Relaxed crystal structures

Ca3B2N4 (Pm-3m), relaxed in r2SCAN+rVV10:
{"group": "Pm-3m", "cell": {"a": 7.224}, "sites": [["Ca", "1a", 0, 0, 0], ["Ca", "8g", 0.2636, 0.2636, 0.2636], ["B", "3d", 0.5, 0, 0], ["B", "3c", 0, 0.5, 0.5], ["N", "6e", 0.3165, 0, 0], ["N", "6f", 0.1843, 0.5, 0.5]]}

LiB4N4 (C2/m), relaxed in r2SCAN+rVV10:
{"group": "C2/m", "cell": {"a": 35.753, "b": 2.501, "c": 3.79, "beta": 104.4}, "sites": [["B", "4i", 0.0223, 0, 0.4529], ["N", "4i", 0.5415, 0, 0.4123], ["B", "4i", 0.5791, 0, 0.3328], ["N", "4i", 0.0979, 0, 0.2948], ["B", "4i", 0.136, 0, 0.2293], ["N", "4i", 0.6553, 0, 0.2012], ["B", "4i", 0.695, 0, 0.1684], ["N", "4i", 0.2159, 0, 0.1703], ["Li", "4i", 0.7628, 0, 0.2725]]}

Li3B13N14 (Pm), relaxed in r2SCAN+rVV10:
{"group": "Pm", "cell": {"a": 30.459, "b": 2.527, "c": 3.732, "beta": 113.76}, "sites": [["N", "1a", 0, 0, 0], ["N", "1b", 0.0755, 0.5, 0.419], ["N", "1a", 0.1467, 0, -0.1181], ["N", "1b", 0.2164, 0.5, 0.3649], ["N", "1a", 0.2854, 0, -0.1449], ["N", "1b", 0.3542, 0.5, 0.3477], ["N", "1a", 0.423, 0, -0.1591], ["N", "1b", 0.4917, 0.5, 0.3341], ["N", "1a", 0.5605, 0, -0.1734], ["N", "1b", 0.6295, 0.5, 0.3174], ["N", "1a", 0.6989, 0, -0.1964], ["N", "1b", 0.7693, 0.5, 0.2768], ["N", "1a", 0.8422, 0, -0.2834], ["N", "1b", 0.9128, 0.5, 0.213], ["B", "1b", 0.0259, 0.5, 0.1327], ["B", "1a", 0.0991, 0, -0.4304], ["B", "1b", 0.1697, 0.5, 0.0404], ["B", "1a", 0.2391, 0, -0.4738], ["B", "1b", 0.3081, 0.5, 0.0174], ["B", "1a", 0.3769, 0, 0.5102], ["B", "1b", 0.4456, 0.5, 0.0034], ["B", "1a", 0.5144, 0, 0.4964], ["B", "1b", 0.5832, 0.5, -0.0115], ["B", "1a", 0.6523, 0, 0.4781], ["B", "1b", 0.722, 0.5, -0.0391], ["B", "1a", 0.7932, 0, 0.4271], ["B", "1b", 0.8695, 0.5, -0.1063], ["Li", "1a", 0.8771, 0, 0.3589], ["Li", "1b", 0.946, 0.5, 0.8231], ["Li", "1a", 0.9655, 0, 0.3941]]}

Li3B13N14 (Pm), relaxed in r2SCAN+rVV10:
{"group": "Pm", "cell": {"a": 31.041, "b": 2.517, "c": 3.595, "beta": 111.65}, "sites": [["N", "1a", 0.9935, 0, 0.8801], ["N", "1b", 0.0656, 0.5, -0.0478], ["N", "1a", 0.1354, 0, -0.0468], ["N", "1b", 0.2041, 0.5, -0.0683], ["N", "1a", 0.2726, 0, -0.0938], ["N", "1b", 0.3415, 0.5, -0.1114], ["N", "1a", 0.4116, 0, -0.1011], ["N", "1b", 0.4854, 0.5, -0.0194], ["N", "1b", 0.9214, 0.5, 0.8082], ["N", "1a", 0.8516, 0, 0.8064], ["N", "1b", 0.7827, 0.5, 0.8249], ["N", "1a", 0.7138, 0, 0.841], ["N", "1b", 0.6437, 0.5, 0.8305], ["N", "1a", 0.5699, 0, 0.7487], ["B", "1a", 0.0407, 0, 0.9449], ["B", "1b", 0.1123, 0.5, -0.0447], ["B", "1a", 0.1813, 0, -0.061], ["B", "1b", 0.2498, 0.5, -0.086], ["B", "1a", 0.3186, 0, -0.1071], ["B", "1b", 0.3882, 0.5, -0.1079], ["B", "1a", 0.46, 0, -0.0586], ["B", "1a", 0.9463, 0, 0.8155], ["B", "1b", 0.8747, 0.5, 0.8047], ["B", "1a", 0.8056, 0, 0.8188], ["B", "1b", 0.7367, 0.5, 0.8369], ["B", "1a", 0.6671, 0, 0.8372], ["B", "1b", 0.5952, 0.5, 0.7879], ["Li", "1a", 0.542, 0, 0.1555], ["Li", "1b", 0.5132, 0.5, 0.5737], ["Li", "1b", -0.0065, 0.5, 0.3803]]}

Li3B8N8 (C2/m), relaxed in r2SCAN+rVV10:
{"group": "C2/m", "cell": {"a": 36.827, "b": 2.524, "c": 3.718, "beta": 91.61}, "sites": [["B", "4i", 0.0225, 0, 0.4928], ["N", "4i", 0.5428, 0, 0.4801], ["B", "4i", 0.5817, 0, 0.4362], ["N", "4i", 0.1009, 0, 0.4103], ["B", "4i", 0.1395, 0, 0.347], ["N", "4i", 0.6586, 0, 0.3157], ["B", "4i", 0.6975, 0, 0.2606], ["N", "4i", 0.2176, 0, 0.2413], ["Li", "4i", 0.7618, 0, 0.2497], ["Li", "2b", 0, 0.5, 0]]}

LiB4N4 (C2/m), relaxed in r2SCAN+rVV10:
{"group": "C2/m", "cell": {"a": 52.167, "b": 2.517, "c": 3.696, "beta": 94.27}, "sites": [["B", "4i", 0.0159, 0, 0.4948], ["N", "4i", 0.5302, 0, 0.4789], ["B", "4i", 0.5571, 0, 0.4113], ["N", "4i", 0.0704, 0, 0.3699], ["B", "4i", 0.0963, 0, 0.258], ["N", "4i", 0.6091, 0, 0.1995], ["B", "4i", 0.6347, 0, 0.0739], ["N", "4i", 0.1474, 0, 0.0118], ["B", "4i", 0.1732, 0, 0.8948], ["N", "4i", 0.6862, 0, 0.8405], ["B", "4i", 0.713, 0, 0.7541], ["N", "4i", 0.2269, 0, 0.7262], ["Li", "4i", 0.7583, 0, 0.7528], ["Li", "2b", 0, 0.5, 0]]}

Li3B13N13 (Pm), relaxed in r2SCAN+rVV10:
{"group": "Pm", "cell": {"a": 28.123, "b": 2.515, "c": 3.688, "beta": 95.84}, "sites": [["B", "1a", 0.0295, 0, 0.5006], ["B", "1b", 0.1062, 0.5, 0.4345], ["B", "1a", 0.179, 0, 0.2939], ["B", "1b", 0.2499, 0.5, 0.116], ["B", "1a", 0.3204, 0, 0.9299], ["B", "1b", 0.3917, 0.5, 0.7582], ["B", "1a", 0.4654, 0, 0.6291], ["B", "1a", 0.9703, 0, 0.4965], ["B", "1b", 0.8935, 0.5, 0.5599], ["B", "1a", 0.8204, 0, 0.6948], ["B", "1b", 0.7489, 0.5, 0.8621], ["B", "1a", 0.6772, 0, 0.025], ["B", "1b", 0.6033, 0.5, 0.1494], ["N", "1b", 0.0561, 0.5, 0.4913], ["N", "1a", 0.1309, 0, 0.3981], ["N", "1b", 0.2028, 0.5, 0.2388], ["N", "1a", 0.2734, 0, 0.0544], ["N", "1b", 0.3439, 0.5, 0.8693], ["N", "1a", 0.4157, 0, 0.7073], ["N", "1b", 0.4914, 0.5, 0.6059], ["N", "1b", 0.9437, 0.5, 0.5053], ["N", "1a", 0.8688, 0, 0.595], ["N", "1b", 0.7965, 0.5, 0.7476], ["N", "1a", 0.7252, 0, 0.9188], ["N", "1b", 0.6531, 0.5, 0.0739], ["N", "1a", 0.5772, 0, 0.1716], ["Li", "1a", 0.5497, 0, 0.6448], ["Li", "1b", 0.519, 0.5, 0.1328], ["Li", "1b", -0.0002, 0.5, -0.0013]]}

LiB2N2 (Cm), relaxed in r2SCAN+rVV10:
{"group": "Cm", "cell": {"a": 36.632, "b": 2.528, "c": 3.854, "beta": 95.51}, "sites": [["B", "2a", 0.0222, 0, 0.4928], ["N", "2a", 0.5464, 0, 0.4916], ["B", "2a", 0.5848, 0, 0.4503], ["N", "2a", 0.1036, 0, 0.3943], ["B", "2a", 0.1412, 0, 0.3059], ["N", "2a", 0.6597, 0, 0.2638], ["B", "2a", 0.6982, 0, 0.1913], ["N", "2a", 0.2179, 0, 0.1683], ["Li", "2a", 0.7627, 0, 0.2039], ["B", "2a", 0.9788, 0, 0.5341], ["N", "2a", 0.457, 0, 0.5436], ["B", "2a", 0.4182, 0, 0.571], ["N", "2a", 0.8987, 0, 0.5909], ["B", "2a", 0.8603, 0, 0.6422], ["N", "2a", 0.3411, 0, 0.668], ["B", "2a", 0.3022, 0, 0.7137], ["N", "2a", 0.782, 0, 0.7266], ["Li", "2a", 0.238, 0, 0.6942], ["Li", "2a", 0.4832, 0, 0.0429], ["Li", "2a", 0.0502, 0, 0.9976]]}

Li3B2N2 (Immm), relaxed in r2SCAN+rVV10:
{"group": "Immm", "cell": {"a": 11.425, "b": 2.613, "c": 3.646}, "sites": [["B", "4e", 0.0742, 0, 0], ["N", "4f", 0.1412, 0.5, 0], ["Li", "4e", 0.2794, 0, 0], ["Li", "2b", 0, 0.5, 0.5]]}

Li3B4N4 (Immm), relaxed in r2SCAN+rVV10:
{"group": "Immm", "cell": {"a": 19.817, "b": 2.55, "c": 3.756}, "sites": [["B", "4e", 0.0419, 0, 0], ["N", "4f", 0.0794, 0.5, 0], ["B", "4f", 0.1529, 0.5, 0], ["N", "4e", 0.1902, 0, 0], ["Li", "4f", 0.2721, 0.5, 0], ["Li", "2b", 0, 0.5, 0.5]]}

Li3B13N13 (Pm), relaxed in r2SCAN+rVV10:
{"group": "Pm", "cell": {"a": 27.812, "b": 2.516, "c": 3.701, "beta": 96.61}, "sites": [["B", "1a", 0.0298, 0, 0.5038], ["B", "1b", 0.1074, 0.5, 0.4432], ["B", "1a", 0.1808, 0, 0.3058], ["B", "1b", 0.2522, 0.5, 0.1286], ["B", "1a", 0.3227, 0, 0.9358], ["B", "1b", 0.3929, 0.5, 0.7376], ["B", "1a", 0.4629, 0, 0.5382], ["B", "1b", 0.5331, 0.5, 0.3406], ["B", "1a", 0.6037, 0, 0.15], ["B", "1b", 0.6755, 0.5, -0.0206], ["B", "1a", 0.75, 0, 0.8529], ["B", "1a", 0.9697, 0, 0.4788], ["B", "1b", 0.8898, 0.5, 0.4256], ["N", "1b", 0.0567, 0.5, 0.4974], ["N", "1a", 0.1322, 0, 0.4079], ["N", "1b", 0.2048, 0.5, 0.2515], ["N", "1a", 0.2758, 0, 0.0665], ["N", "1b", 0.3461, 0.5, 0.8709], ["N", "1a", 0.4162, 0, 0.6718], ["N", "1b", 0.4863, 0.5, 0.4725], ["N", "1a", 0.5565, 0, 0.2761], ["N", "1b", 0.6274, 0.5, 0.0894], ["N", "1a", 0.6998, 0, 0.9293], ["N", "1b", 0.7763, 0.5, 0.8312], ["N", "1b", 0.9425, 0.5, 0.4626], ["N", "1a", 0.8629, 0, 0.4056], ["Li", "1a", 0.8352, 0, 0.8819], ["Li", "1b", 0.8039, 0.5, 0.3615], ["Li", "1b", -0.0018, 0.5, -0.0054]]}
